Relaxed structures from a DFT study of an adlayer of atomic Cl on Mo/N-terminated β-Mo2N(001)

They can include metastable forms and reference structures, such as a clean host or a free molecule. Learned potentials proposed many of the starting structures, and made any amorphous part.

A slab (Cl10Mo72N36), relaxed in rev-vdW-DF2 with the first 72 atoms held:
118
Lattice="12.0037 0 0 -3.0009 9.0027 0 0 0 25" pbc="T T F"
Mo 1.511 1.5 6
Mo 7.512 1.5 6
Mo -1.49 4.501 6
Mo 4.511 4.501 6
Mo 1.51 7.502 6
Mo 7.512 7.502 6
N 0.01 0 6.094
N 6.012 0 6.094
N 3.011 3.001 6.094
N 9.013 3.001 6.094
N 0.01 6.002 6.094
N 6.012 6.002 6.094
Mo 4.511 1.5 6.188
Mo 10.513 1.5 6.188
Mo 1.511 4.501 6.188
Mo 7.512 4.501 6.188
Mo -1.49 7.502 6.188
Mo 4.511 7.502 6.188
Mo 3.011 0 7.997
Mo 9.013 0 7.997
Mo 0.01 3.001 7.997
Mo 6.012 3.001 7.997
Mo 3.011 6.002 7.997
Mo 9.013 6.002 7.997
N 1.511 1.5 8.091
N 7.512 1.5 8.091
N -1.49 4.501 8.091
N 4.511 4.501 8.091
N 1.51 7.502 8.091
N 7.512 7.502 8.091
Mo 0.01 0 8.185
Mo 6.012 0 8.185
Mo 3.011 3.001 8.185
Mo 9.013 3.001 8.185
Mo 0.01 6.002 8.185
Mo 6.012 6.002 8.185
Mo 4.511 1.5 9.993
Mo 10.513 1.5 9.993
Mo 1.511 4.501 9.993
Mo 7.512 4.501 9.993
Mo -1.49 7.502 9.993
Mo 4.511 7.502 9.993
N 3.011 0 10.088
N 9.013 0 10.088
N 0.01 3.001 10.088
N 6.012 3.001 10.088
N 3.011 6.002 10.088
N 9.013 6.002 10.088
Mo 1.511 1.5 10.182
Mo 7.512 1.5 10.182
Mo -1.49 4.501 10.182
Mo 4.511 4.501 10.182
Mo 1.51 7.502 10.182
Mo 7.512 7.502 10.182
Mo 0.01 0 11.99
Mo 6.012 0 11.99
Mo 3.011 3.001 11.99
Mo 9.013 3.001 11.99
Mo 0.01 6.002 11.99
Mo 6.012 6.002 11.99
N 4.511 1.5 12.084
N 10.513 1.5 12.084
N 1.511 4.501 12.084
N 7.512 4.501 12.084
N -1.49 7.502 12.084
N 4.511 7.502 12.084
Mo 3.011 0 12.178
Mo 9.013 0 12.178
Mo 0.01 3.001 12.178
Mo 6.012 3.001 12.178
Mo 3.011 6.002 12.178
Mo 9.013 6.002 12.178
N 0.013 0.003 14.03
N 6.014 0.003 14.03
Mo 1.524 1.495 14.045
Mo 7.526 1.495 14.045
Mo -1.488 4.509 13.979
Mo 4.513 4.51 13.979
N 0.013 6.009 14.028
N 6.015 6.009 14.028
N 3.024 3.012 14.095
N 9.026 3.012 14.095
Mo 1.508 7.503 14.116
Mo 7.51 7.503 14.117
Mo 4.497 1.466 14.264
Mo 10.499 1.467 14.264
Mo 1.516 4.53 14.251
Mo 7.519 4.529 14.251
Mo -1.491 7.503 14.267
Mo 4.511 7.502 14.266
Mo 3.034 0.081 15.971
Mo 9.036 0.081 15.971
Mo 0.005 3.011 15.997
Mo 6.006 3.012 15.997
N -1.465 4.487 16.017
N 4.537 4.487 16.016
Mo 2.988 5.901 15.96
Mo 8.99 5.901 15.959
N 1.428 1.454 16.085
N 7.43 1.454 16.085
Mo 0.001 6.07 16.128
Mo 6.003 6.07 16.127
Mo 2.999 8.894 16.135
Mo 9.001 8.894 16.135
Mo 2.947 2.949 16.165
Mo 8.949 2.949 16.165
N 1.493 7.484 16.214
N 7.495 7.484 16.214
Cl 2.626 4.651 18.022
Cl 8.627 4.652 18.022
Cl 3.365 1.299 18.054
Cl 9.366 1.298 18.055
Cl -0.033 3.001 18.3
Cl 5.969 3.002 18.3
Cl -0.313 6.337 18.384
Cl 5.687 6.338 18.383
Cl -2.721 8.622 18.398
Cl 3.28 8.623 18.398

A slab (Cl10Mo72N36), relaxed in rev-vdW-DF2 with the first 72 atoms held:
118
Lattice="12.0037 0 0 -3.0009 9.0027 0 0 0 25" pbc="T T F"
Mo 1.511 1.5 6
Mo 7.512 1.5 6
Mo -1.49 4.501 6
Mo 4.511 4.501 6
Mo 1.51 7.502 6
Mo 7.512 7.502 6
N 0.01 0 6.094
N 6.012 0 6.094
N 3.011 3.001 6.094
N 9.013 3.001 6.094
N 0.01 6.002 6.094
N 6.012 6.002 6.094
Mo 4.511 1.5 6.188
Mo 10.513 1.5 6.188
Mo 1.511 4.501 6.188
Mo 7.512 4.501 6.188
Mo -1.49 7.502 6.188
Mo 4.511 7.502 6.188
Mo 3.011 0 7.997
Mo 9.013 0 7.997
Mo 0.01 3.001 7.997
Mo 6.012 3.001 7.997
Mo 3.011 6.002 7.997
Mo 9.013 6.002 7.997
N 1.511 1.5 8.091
N 7.512 1.5 8.091
N -1.49 4.501 8.091
N 4.511 4.501 8.091
N 1.51 7.502 8.091
N 7.512 7.502 8.091
Mo 0.01 0 8.185
Mo 6.012 0 8.185
Mo 3.011 3.001 8.185
Mo 9.013 3.001 8.185
Mo 0.01 6.002 8.185
Mo 6.012 6.002 8.185
Mo 4.511 1.5 9.993
Mo 10.513 1.5 9.993
Mo 1.511 4.501 9.993
Mo 7.512 4.501 9.993
Mo -1.49 7.502 9.993
Mo 4.511 7.502 9.993
N 3.011 0 10.088
N 9.013 0 10.088
N 0.01 3.001 10.088
N 6.012 3.001 10.088
N 3.011 6.002 10.088
N 9.013 6.002 10.088
Mo 1.511 1.5 10.182
Mo 7.512 1.5 10.182
Mo -1.49 4.501 10.182
Mo 4.511 4.501 10.182
Mo 1.51 7.502 10.182
Mo 7.512 7.502 10.182
Mo 0.01 0 11.99
Mo 6.012 0 11.99
Mo 3.011 3.001 11.99
Mo 9.013 3.001 11.99
Mo 0.01 6.002 11.99
Mo 6.012 6.002 11.99
N 4.511 1.5 12.084
N 10.513 1.5 12.084
N 1.511 4.501 12.084
N 7.512 4.501 12.084
N -1.49 7.502 12.084
N 4.511 7.502 12.084
Mo 3.011 0 12.178
Mo 9.013 0 12.178
Mo 0.01 3.001 12.178
Mo 6.012 3.001 12.178
Mo 3.011 6.002 12.178
Mo 9.013 6.002 12.178
N 0.011 0.003 14.03
N 6.014 0.004 14.03
Mo 1.521 1.495 14.037
Mo -1.486 4.51 13.973
Mo 4.511 4.508 13.982
N 0.014 6.01 14.028
N 6.014 6.008 14.03
Mo 7.525 1.497 14.054
N 3.021 3.01 14.094
N 9.03 3.014 14.097
Mo 1.508 7.502 14.116
Mo 7.51 7.504 14.117
Mo 4.496 1.467 14.264
Mo 10.498 1.467 14.264
Mo 1.515 4.528 14.251
Mo 7.518 4.528 14.251
Mo -1.492 7.502 14.266
Mo 4.509 7.501 14.266
Mo 3.034 0.083 15.969
Mo 9.036 0.079 15.972
Mo 0.004 3.012 15.995
Mo 6.005 3.012 15.999
N -1.469 4.483 16.01
N 4.537 4.489 16.019
Mo 2.988 5.904 15.959
Mo 8.99 5.897 15.958
N 7.424 1.447 16.095
N 1.43 1.457 16.076
Mo -0.002 6.07 16.127
Mo 6.002 6.069 16.128
Mo 2.998 8.895 16.137
Mo 9 8.892 16.134
Mo 8.937 2.94 16.165
Mo 2.95 2.957 16.165
N 1.491 7.483 16.213
N 7.495 7.482 16.215
Cl 2.625 4.657 18.023
Cl 8.626 4.652 18.02
Cl 3.358 1.304 18.054
Cl 9.369 1.294 18.056
Cl -0.033 3.002 18.298
Cl 5.967 3.003 18.303
Cl -0.318 6.335 18.382
Cl 5.685 6.339 18.383
Cl -2.718 8.625 18.397
Cl 3.273 8.621 18.4

A slab (Cl10Mo72N36), relaxed in rev-vdW-DF2 with the first 72 atoms held:
118
Lattice="12.0037 0 0 -3.0009 9.0027 0 0 0 25" pbc="T T F"
Mo 1.511 1.5 6
Mo 7.512 1.5 6
Mo -1.49 4.501 6
Mo 4.511 4.501 6
Mo 1.51 7.502 6
Mo 7.512 7.502 6
N 0.01 0 6.094
N 6.012 0 6.094
N 3.011 3.001 6.094
N 9.013 3.001 6.094
N 0.01 6.002 6.094
N 6.012 6.002 6.094
Mo 4.511 1.5 6.188
Mo 10.513 1.5 6.188
Mo 1.511 4.501 6.188
Mo 7.512 4.501 6.188
Mo -1.49 7.502 6.188
Mo 4.511 7.502 6.188
Mo 3.011 0 7.997
Mo 9.013 0 7.997
Mo 0.01 3.001 7.997
Mo 6.012 3.001 7.997
Mo 3.011 6.002 7.997
Mo 9.013 6.002 7.997
N 1.511 1.5 8.091
N 7.512 1.5 8.091
N -1.49 4.501 8.091
N 4.511 4.501 8.091
N 1.51 7.502 8.091
N 7.512 7.502 8.091
Mo 0.01 0 8.185
Mo 6.012 0 8.185
Mo 3.011 3.001 8.185
Mo 9.013 3.001 8.185
Mo 0.01 6.002 8.185
Mo 6.012 6.002 8.185
Mo 4.511 1.5 9.993
Mo 10.513 1.5 9.993
Mo 1.511 4.501 9.993
Mo 7.512 4.501 9.993
Mo -1.49 7.502 9.993
Mo 4.511 7.502 9.993
N 3.011 0 10.088
N 9.013 0 10.088
N 0.01 3.001 10.088
N 6.012 3.001 10.088
N 3.011 6.002 10.088
N 9.013 6.002 10.088
Mo 1.511 1.5 10.182
Mo 7.512 1.5 10.182
Mo -1.49 4.501 10.182
Mo 4.511 4.501 10.182
Mo 1.51 7.502 10.182
Mo 7.512 7.502 10.182
Mo 0.01 0 11.99
Mo 6.012 0 11.99
Mo 3.011 3.001 11.99
Mo 9.013 3.001 11.99
Mo 0.01 6.002 11.99
Mo 6.012 6.002 11.99
N 4.511 1.5 12.084
N 10.513 1.5 12.084
N 1.511 4.501 12.084
N 7.512 4.501 12.084
N -1.49 7.502 12.084
N 4.511 7.502 12.084
Mo 3.011 0 12.178
Mo 9.013 0 12.178
Mo 0.01 3.001 12.178
Mo 6.012 3.001 12.178
Mo 3.011 6.002 12.178
Mo 9.013 6.002 12.178
N 0.013 0.002 14.03
N 6.014 0.002 14.03
Mo 1.522 1.496 14.046
Mo 7.523 1.496 14.044
Mo -1.488 4.509 13.979
Mo 4.514 4.509 13.978
N 0.013 6.008 14.028
N 6.015 6.008 14.028
N 3.024 3.011 14.095
N 9.025 3.01 14.094
Mo 1.509 7.502 14.115
Mo 7.51 7.501 14.114
Mo 4.498 1.466 14.263
Mo 10.499 1.466 14.263
Mo 1.515 4.525 14.251
Mo 7.517 4.525 14.251
Mo -1.494 7.499 14.267
Mo 4.508 7.5 14.267
Mo 3.035 0.077 15.969
Mo 9.036 0.077 15.968
Mo 0.001 3.009 15.997
Mo 6.003 3.009 15.997
N -1.467 4.487 16.017
N 4.535 4.487 16.016
Mo 2.986 5.897 15.959
Mo 8.988 5.898 15.96
N 1.429 1.453 16.086
N 7.431 1.454 16.084
Mo 0.001 6.069 16.127
Mo 6.003 6.069 16.126
Mo 3.001 8.897 16.135
Mo 9.002 8.897 16.135
Mo 2.946 2.946 16.165
Mo 8.949 2.948 16.165
N 1.494 7.484 16.212
N 7.496 7.484 16.212
Cl 2.625 4.647 18.022
Cl 8.627 4.648 18.022
Cl 3.366 1.292 18.053
Cl 9.367 1.293 18.053
Cl -0.033 2.999 18.301
Cl 5.969 2.999 18.3
Cl -0.316 6.335 18.382
Cl 5.686 6.334 18.381
Cl -2.721 8.62 18.397
Cl 3.283 8.621 18.397

A slab (Cl10Mo72N36), relaxed in rev-vdW-DF2 with the first 72 atoms held:
118
Lattice="12.0037 0 0 -3.0009 9.0027 0 0 0 25" pbc="T T F"
Mo 1.511 1.5 6
Mo 7.512 1.5 6
Mo -1.49 4.501 6
Mo 4.511 4.501 6
Mo 1.51 7.502 6
Mo 7.512 7.502 6
N 0.01 0 6.094
N 6.012 0 6.094
N 3.011 3.001 6.094
N 9.013 3.001 6.094
N 0.01 6.002 6.094
N 6.012 6.002 6.094
Mo 4.511 1.5 6.188
Mo 10.513 1.5 6.188
Mo 1.511 4.501 6.188
Mo 7.512 4.501 6.188
Mo -1.49 7.502 6.188
Mo 4.511 7.502 6.188
Mo 3.011 0 7.997
Mo 9.013 0 7.997
Mo 0.01 3.001 7.997
Mo 6.012 3.001 7.997
Mo 3.011 6.002 7.997
Mo 9.013 6.002 7.997
N 1.511 1.5 8.091
N 7.512 1.5 8.091
N -1.49 4.501 8.091
N 4.511 4.501 8.091
N 1.51 7.502 8.091
N 7.512 7.502 8.091
Mo 0.01 0 8.185
Mo 6.012 0 8.185
Mo 3.011 3.001 8.185
Mo 9.013 3.001 8.185
Mo 0.01 6.002 8.185
Mo 6.012 6.002 8.185
Mo 4.511 1.5 9.993
Mo 10.513 1.5 9.993
Mo 1.511 4.501 9.993
Mo 7.512 4.501 9.993
Mo -1.49 7.502 9.993
Mo 4.511 7.502 9.993
N 3.011 0 10.088
N 9.013 0 10.088
N 0.01 3.001 10.088
N 6.012 3.001 10.088
N 3.011 6.002 10.088
N 9.013 6.002 10.088
Mo 1.511 1.5 10.182
Mo 7.512 1.5 10.182
Mo -1.49 4.501 10.182
Mo 4.511 4.501 10.182
Mo 1.51 7.502 10.182
Mo 7.512 7.502 10.182
Mo 0.01 0 11.99
Mo 6.012 0 11.99
Mo 3.011 3.001 11.99
Mo 9.013 3.001 11.99
Mo 0.01 6.002 11.99
Mo 6.012 6.002 11.99
N 4.511 1.5 12.084
N 10.513 1.5 12.084
N 1.511 4.501 12.084
N 7.512 4.501 12.084
N -1.49 7.502 12.084
N 4.511 7.502 12.084
Mo 3.011 0 12.178
Mo 9.013 0 12.178
Mo 0.01 3.001 12.178
Mo 6.012 3.001 12.178
Mo 3.011 6.002 12.178
Mo 9.013 6.002 12.178
N 0.008 0.009 14.034
N 6.01 0.009 14.034
N 3.013 2.994 14.034
N 9.015 2.994 14.034
Mo -1.505 4.519 14.049
Mo 4.497 4.519 14.049
N 0.01 6.003 14.029
N 6.012 6.002 14.029
Mo 1.524 7.487 14.048
Mo 7.526 7.487 14.048
Mo 1.511 1.5 14.105
Mo 7.513 1.5 14.105
Mo 4.511 1.501 14.27
Mo 10.513 1.5 14.271
Mo 1.495 4.513 14.261
Mo 7.497 4.513 14.261
Mo -1.474 7.493 14.261
Mo 4.528 7.493 14.261
Mo 3.038 0.045 15.995
Mo 9.04 0.045 15.995
Mo -0.016 2.957 15.994
Mo 5.986 2.957 15.994
Mo 2.952 3.071 16.087
Mo 8.953 3.071 16.087
N -1.459 4.487 16.092
N 4.543 4.487 16.093
Mo 3.01 6.003 16.103
Mo 9.012 6.003 16.103
N 1.478 7.517 16.091
N 7.48 7.517 16.091
Mo -2.934 8.936 16.087
Mo 3.068 8.935 16.087
N 1.51 1.501 16.188
N 7.512 1.501 16.188
Mo 0.008 6.002 16.151
Mo 6.01 6.002 16.151
Cl 2.609 4.322 18.096
Cl 8.61 4.322 18.096
Cl 3.41 7.691 18.097
Cl 9.412 7.691 18.096
Cl 3.322 0.383 18.274
Cl 9.323 0.383 18.274
Cl -0.302 2.618 18.273
Cl 5.699 2.618 18.273
Cl 0.007 6.004 18.429
Cl 6.008 6.004 18.429

A slab (Cl11Mo72N36), relaxed in rev-vdW-DF2 with the first 72 atoms held:
119
Lattice="12.0037 0 0 -3.0009 9.0027 0 0 0 25" pbc="T T F"
Mo 1.511 1.5 6
Mo 7.512 1.5 6
Mo -1.49 4.501 6
Mo 4.511 4.501 6
Mo 1.51 7.502 6
Mo 7.512 7.502 6
N 0.01 0 6.094
N 6.012 0 6.094
N 3.011 3.001 6.094
N 9.013 3.001 6.094
N 0.01 6.002 6.094
N 6.012 6.002 6.094
Mo 4.511 1.5 6.188
Mo 10.513 1.5 6.188
Mo 1.511 4.501 6.188
Mo 7.512 4.501 6.188
Mo -1.49 7.502 6.188
Mo 4.511 7.502 6.188
Mo 3.011 0 7.997
Mo 9.013 0 7.997
Mo 0.01 3.001 7.997
Mo 6.012 3.001 7.997
Mo 3.011 6.002 7.997
Mo 9.013 6.002 7.997
N 1.511 1.5 8.091
N 7.512 1.5 8.091
N -1.49 4.501 8.091
N 4.511 4.501 8.091
N 1.51 7.502 8.091
N 7.512 7.502 8.091
Mo 0.01 0 8.185
Mo 6.012 0 8.185
Mo 3.011 3.001 8.185
Mo 9.013 3.001 8.185
Mo 0.01 6.002 8.185
Mo 6.012 6.002 8.185
Mo 4.511 1.5 9.993
Mo 10.513 1.5 9.993
Mo 1.511 4.501 9.993
Mo 7.512 4.501 9.993
Mo -1.49 7.502 9.993
Mo 4.511 7.502 9.993
N 3.011 0 10.088
N 9.013 0 10.088
N 0.01 3.001 10.088
N 6.012 3.001 10.088
N 3.011 6.002 10.088
N 9.013 6.002 10.088
Mo 1.511 1.5 10.182
Mo 7.512 1.5 10.182
Mo -1.49 4.501 10.182
Mo 4.511 4.501 10.182
Mo 1.51 7.502 10.182
Mo 7.512 7.502 10.182
Mo 0.01 0 11.99
Mo 6.012 0 11.99
Mo 3.011 3.001 11.99
Mo 9.013 3.001 11.99
Mo 0.01 6.002 11.99
Mo 6.012 6.002 11.99
N 4.511 1.5 12.084
N 10.513 1.5 12.084
N 1.511 4.501 12.084
N 7.512 4.501 12.084
N -1.49 7.502 12.084
N 4.511 7.502 12.084
Mo 3.011 0 12.178
Mo 9.013 0 12.178
Mo 0.01 3.001 12.178
Mo 6.012 3.001 12.178
Mo 3.011 6.002 12.178
Mo 9.013 6.002 12.178
Mo 1.515 7.515 13.9
Mo 7.506 7.491 13.894
Mo 7.535 1.476 13.962
N 3.012 2.995 14.035
N 9.011 3.005 14.036
Mo 4.491 4.523 13.953
N 11.998 0.002 14.069
N 0.024 5.998 14.067
N 6.006 6.002 14.102
N 3.015 9 14.1
Mo 1.498 1.498 14.163
Mo -1.476 4.503 14.163
Mo -1.491 7.5 14.198
Mo 4.494 1.483 14.258
Mo 10.512 1.551 14.262
Mo 1.514 4.453 14.263
Mo 7.536 4.527 14.26
Mo 4.514 7.505 14.276
N 1.553 7.503 15.893
N 7.476 7.507 15.888
N 7.54 1.593 15.992
Mo 6.011 3.002 15.98
N 4.493 4.418 15.984
Mo 8.938 6.009 15.956
Mo 0.078 8.991 15.967
Mo 0.075 0.021 16.095
Mo 9.013 0.017 16.113
Mo 0.009 3.002 16.08
Mo 2.965 2.959 16.147
Mo 9.066 3.05 16.148
Mo -0.045 5.986 16.094
Mo 3.01 5.982 16.112
Mo 6.057 0.052 16.185
Mo 5.975 5.963 16.189
N 1.522 1.486 16.276
N -1.497 4.529 16.277
Cl -1.474 7.523 17.731
Cl 4.401 0.24 18.03
Cl 7.637 5.782 18.035
Cl 10.686 0.217 18.059
Cl 1.343 5.79 18.063
Cl 4.479 6.047 18.109
Cl 4.549 8.958 18.111
Cl 6.015 3.008 18.273
Cl 9.008 2.941 18.425
Cl 0.012 3.003 18.389
Cl 3.022 3.07 18.424

A slab (Cl11Mo72N36), relaxed in rev-vdW-DF2 with the first 72 atoms held:
119
Lattice="12.0037 0 0 -3.0009 9.0027 0 0 0 25" pbc="T T F"
Mo 1.511 1.5 6
Mo 7.512 1.5 6
Mo -1.49 4.501 6
Mo 4.511 4.501 6
Mo 1.51 7.502 6
Mo 7.512 7.502 6
N 0.01 0 6.094
N 6.012 0 6.094
N 3.011 3.001 6.094
N 9.013 3.001 6.094
N 0.01 6.002 6.094
N 6.012 6.002 6.094
Mo 4.511 1.5 6.188
Mo 10.513 1.5 6.188
Mo 1.511 4.501 6.188
Mo 7.512 4.501 6.188
Mo -1.49 7.502 6.188
Mo 4.511 7.502 6.188
Mo 3.011 0 7.997
Mo 9.013 0 7.997
Mo 0.01 3.001 7.997
Mo 6.012 3.001 7.997
Mo 3.011 6.002 7.997
Mo 9.013 6.002 7.997
N 1.511 1.5 8.091
N 7.512 1.5 8.091
N -1.49 4.501 8.091
N 4.511 4.501 8.091
N 1.51 7.502 8.091
N 7.512 7.502 8.091
Mo 0.01 0 8.185
Mo 6.012 0 8.185
Mo 3.011 3.001 8.185
Mo 9.013 3.001 8.185
Mo 0.01 6.002 8.185
Mo 6.012 6.002 8.185
Mo 4.511 1.5 9.993
Mo 10.513 1.5 9.993
Mo 1.511 4.501 9.993
Mo 7.512 4.501 9.993
Mo -1.49 7.502 9.993
Mo 4.511 7.502 9.993
N 3.011 0 10.088
N 9.013 0 10.088
N 0.01 3.001 10.088
N 6.012 3.001 10.088
N 3.011 6.002 10.088
N 9.013 6.002 10.088
Mo 1.511 1.5 10.182
Mo 7.512 1.5 10.182
Mo -1.49 4.501 10.182
Mo 4.511 4.501 10.182
Mo 1.51 7.502 10.182
Mo 7.512 7.502 10.182
Mo 0.01 0 11.99
Mo 6.012 0 11.99
Mo 3.011 3.001 11.99
Mo 9.013 3.001 11.99
Mo 0.01 6.002 11.99
Mo 6.012 6.002 11.99
N 4.511 1.5 12.084
N 10.513 1.5 12.084
N 1.511 4.501 12.084
N 7.512 4.501 12.084
N -1.49 7.502 12.084
N 4.511 7.502 12.084
Mo 3.011 0 12.178
Mo 9.013 0 12.178
Mo 0.01 3.001 12.178
Mo 6.012 3.001 12.178
Mo 3.011 6.002 12.178
Mo 9.013 6.002 12.178
Mo 1.505 1.539 13.961
Mo 7.524 1.486 14.044
N 9.017 3.008 14.036
Mo 4.476 4.496 13.963
N -0.007 6.012 14.031
Mo 7.548 7.468 13.968
N 3.023 8.992 14.017
N 0.002 0.008 14.084
N 3.002 3.006 14.065
N 6.019 5.995 14.087
Mo 1.534 7.483 14.064
Mo 10.491 1.516 14.247
Mo 1.507 4.509 14.199
Mo 7.544 4.505 14.25
Mo 10.479 4.538 14.199
Mo -1.505 7.481 14.233
Mo 4.51 1.499 14.25
Mo 4.496 7.492 14.253
Mo 3.057 0.001 15.957
Mo 9.011 -0.001 15.997
N 1.62 1.528 15.962
Mo 6.011 2.944 15.953
Mo 0.113 3.004 15.998
N 4.468 4.372 15.965
Mo 3.025 5.916 15.97
N 7.453 7.552 15.982
Mo 5.954 0.018 16.126
Mo 0.075 0.092 16.137
N 7.522 1.514 16.124
Mo 5.914 5.903 16.144
Mo -0.028 5.961 16.142
Mo 8.929 6.099 16.093
N 1.521 7.453 16.135
Mo 9.079 3.039 16.161
N -1.499 4.517 16.294
Mo 3.596 2.41 16.774
Cl 1.979 3.992 17.713
Cl -0.273 1.678 18.028
Cl 7.355 5.534 18.018
Cl 4.332 6.225 18.029
Cl -2.504 7.663 18.012
Cl 3.01 0.665 18.32
Cl 5.354 2.97 18.317
Cl 6.112 8.878 18.295
Cl 3.002 8.933 18.41
Cl 8.927 3.007 18.456
Cl 0.064 6.13 18.471

A slab (Cl11Mo72N36), relaxed in rev-vdW-DF2 with the first 72 atoms held:
119
Lattice="12.0037 0 0 -3.0009 9.0027 0 0 0 25" pbc="T T F"
Mo 1.511 1.5 6
Mo 7.512 1.5 6
Mo -1.49 4.501 6
Mo 4.511 4.501 6
Mo 1.51 7.502 6
Mo 7.512 7.502 6
N 0.01 0 6.094
N 6.012 0 6.094
N 3.011 3.001 6.094
N 9.013 3.001 6.094
N 0.01 6.002 6.094
N 6.012 6.002 6.094
Mo 4.511 1.5 6.188
Mo 10.513 1.5 6.188
Mo 1.511 4.501 6.188
Mo 7.512 4.501 6.188
Mo -1.49 7.502 6.188
Mo 4.511 7.502 6.188
Mo 3.011 0 7.997
Mo 9.013 0 7.997
Mo 0.01 3.001 7.997
Mo 6.012 3.001 7.997
Mo 3.011 6.002 7.997
Mo 9.013 6.002 7.997
N 1.511 1.5 8.091
N 7.512 1.5 8.091
N -1.49 4.501 8.091
N 4.511 4.501 8.091
N 1.51 7.502 8.091
N 7.512 7.502 8.091
Mo 0.01 0 8.185
Mo 6.012 0 8.185
Mo 3.011 3.001 8.185
Mo 9.013 3.001 8.185
Mo 0.01 6.002 8.185
Mo 6.012 6.002 8.185
Mo 4.511 1.5 9.993
Mo 10.513 1.5 9.993
Mo 1.511 4.501 9.993
Mo 7.512 4.501 9.993
Mo -1.49 7.502 9.993
Mo 4.511 7.502 9.993
N 3.011 0 10.088
N 9.013 0 10.088
N 0.01 3.001 10.088
N 6.012 3.001 10.088
N 3.011 6.002 10.088
N 9.013 6.002 10.088
Mo 1.511 1.5 10.182
Mo 7.512 1.5 10.182
Mo -1.49 4.501 10.182
Mo 4.511 4.501 10.182
Mo 1.51 7.502 10.182
Mo 7.512 7.502 10.182
Mo 0.01 0 11.99
Mo 6.012 0 11.99
Mo 3.011 3.001 11.99
Mo 9.013 3.001 11.99
Mo 0.01 6.002 11.99
Mo 6.012 6.002 11.99
N 4.511 1.5 12.084
N 10.513 1.5 12.084
N 1.511 4.501 12.084
N 7.512 4.501 12.084
N -1.49 7.502 12.084
N 4.511 7.502 12.084
Mo 3.011 0 12.178
Mo 9.013 0 12.178
Mo 0.01 3.001 12.178
Mo 6.012 3.001 12.178
Mo 3.011 6.002 12.178
Mo 9.013 6.002 12.178
Mo -1.492 4.502 13.889
N 0.01 0.001 14.029
Mo 7.549 1.468 13.993
N 3.018 2.988 14.027
N 6.005 6.015 14.028
Mo 1.472 7.536 14.008
N 6.012 0 14.077
Mo 1.554 1.446 14.129
N 9.014 3.006 14.081
Mo 4.511 4.503 14.074
N 0.006 5.996 14.078
Mo 7.469 7.556 14.131
Mo 10.519 1.5 14.241
Mo 1.528 4.457 14.241
Mo 7.497 4.547 14.242
Mo -1.498 7.504 14.241
Mo 4.502 1.51 14.253
Mo 4.52 7.493 14.254
Mo 0.044 3.055 15.906
N -1.49 4.502 15.89
Mo 8.981 5.949 15.908
N 7.478 1.561 16.022
Mo 6.024 3.033 16.007
Mo 3.001 5.968 16.011
N 1.545 7.441 16.038
Mo 0.009 0.002 16.143
Mo 8.979 0.08 16.079
Mo 9.003 3.074 16.138
Mo 0.026 5.934 16.134
Mo 0.04 8.923 16.081
Mo 3.006 8.998 16.138
N 1.512 1.489 16.206
Mo 3.014 2.965 16.15
N 4.513 4.502 16.156
Mo 6.012 6.039 16.151
N 7.513 7.517 16.209
Cl 4.525 0.382 18.031
Cl 9.674 1.755 17.988
Cl 0.208 4.223 18.023
Cl 8.819 4.777 18.025
Cl -0.676 7.247 17.982
Cl 4.49 8.619 18.026
Cl 6.171 2.977 18.311
Cl 2.856 6.021 18.315
Cl 2.977 2.937 18.431
Cl 6.051 6.067 18.433
Cl 0.007 0.013 18.471
